Relaxed structures: In5Bi

One point defect at a time was put into In5Bi: In vacancy (next to 3 Bi and 9 In); In-on-Bi antisite; O interstitial. The perfect cell has 24 atoms. Its lattice was held, and the atoms relaxed.

In5Bi (R32), relaxed in PBEsol:
{"group": "R32", "cell": {"a": 5.709, "c": 17.037}, "sites": [["Bi", "3b", 0, 0, 0.5], ["In", "6c", 0, 0, 0.1779], ["In", "9d", 0, 0.3261, 0]]}

A neutral In vacancy (next to 3 Bi and 9 In) in In5Bi (R32), 24-atom cell, relaxed in PBEsol:
{"group": "R3", "cell": {"a": 11.418, "c": 17.037}, "sites": [["Bi", "3a", 0, 0, 0.5098], ["Bi", "9b", 0.1789, 0.3584, 0.8354], ["In", "3a", 0, 0, 0.8253], ["In", "9b", 0.0002, 0.5004, 0.8227], ["In", "9b", 0.0011, 0.8377, 0.3316], ["In", "9b", 0.0017, 0.8377, 0.9988], ["In", "9b", 0.0046, 0.3351, 0.3328], ["In", "9b", 0.1615, 0.6677, 0.3359], ["In", "9b", 0.1687, 0.8293, 0.5064]]}

A neutral In-on-Bi antisite in In5Bi (R32), 24-atom cell, relaxed in PBEsol:
{"group": "R32", "cell": {"a": 11.418, "c": 17.037}, "sites": [["Bi", "9e", 0, 0.5046, 0.5], ["In", "3b", 0, 0, 0.5], ["In", "6c", 0, 0, 0.1755], ["In", "9d", 0, 0.3358, 0], ["In", "9d", 0, 0.8364, 0], ["In", "18f", 0.0025, 0.4994, 0.1751], ["In", "18f", 0.0033, 0.8335, 0.3358]]}

A neutral O interstitial in In5Bi (R32), 24-atom cell, relaxed in PBEsol (doubtful: the cells may differ in a second way, such as a distortion that only some of them made, so their differences needn't come from the stated change):
25
Lattice="5.7091 -3.2961 5.679 -5.7091 -3.2961 5.679 0 -6.5923 -5.679" pbc="T T T"
In -0.522 -6.554 -3.025
Bi 2.243 -8.39 -2.551
In -0.502 -4.889 -0.321
In -0.454 -8.185 -0.23
In -0.52 -1.599 -0.18
In -3.355 -9.895 0.328
In 2.395 -9.917 0.326
In -3.259 -6.656 0.357
In 2.443 -6.603 0.352
Bi -0.448 -6.424 2.543
In -0.697 -3.174 2.492
In -0.667 -9.826 2.562
Bi 5.309 -6.403 2.577
In 2.388 -8.333 3.115
In -3.4 -8.299 3.247
In 2.355 -5.054 3.264
In -3.297 -5.033 3.312
In -0.278 -8.329 5.271
In -0.398 -4.727 5.299
In -0.476 -11.555 5.522
In 2.429 -6.694 5.942
In -3.428 -6.653 6.026
O -1.188 -6.547 6.246
In -0.669 -6.56 8.392
Bi 2.053 -5.114 8.699
